Relaxed crystal structures

AsN9 (P21/c), relaxed in r2SCAN:
{"group": "P2_1/c", "cell": {"a": 7.431, "b": 11.82, "c": 7.052, "beta": 107.59}, "sites": [["As", "4e", 0.2128, 0.0573, 0.3817], ["N", "4e", 0.0032, 0.2208, 0.4868], ["N", "4e", 0.0173, 0.118, 0.4795], ["N", "4e", 0.0189, 0.6848, 0.5038], ["N", "4e", 0.2867, 0.0229, 0.9205], ["N", "4e", 0.3287, 0.199, 0.3595], ["N", "4e", 0.3293, 0.0206, 0.7793], ["N", "4e", 0.3867, 0.7519, 0.3989], ["N", "4e", 0.385, 0.0152, 0.6334], ["N", "4e", 0.4756, 0.222, 0.488]]}
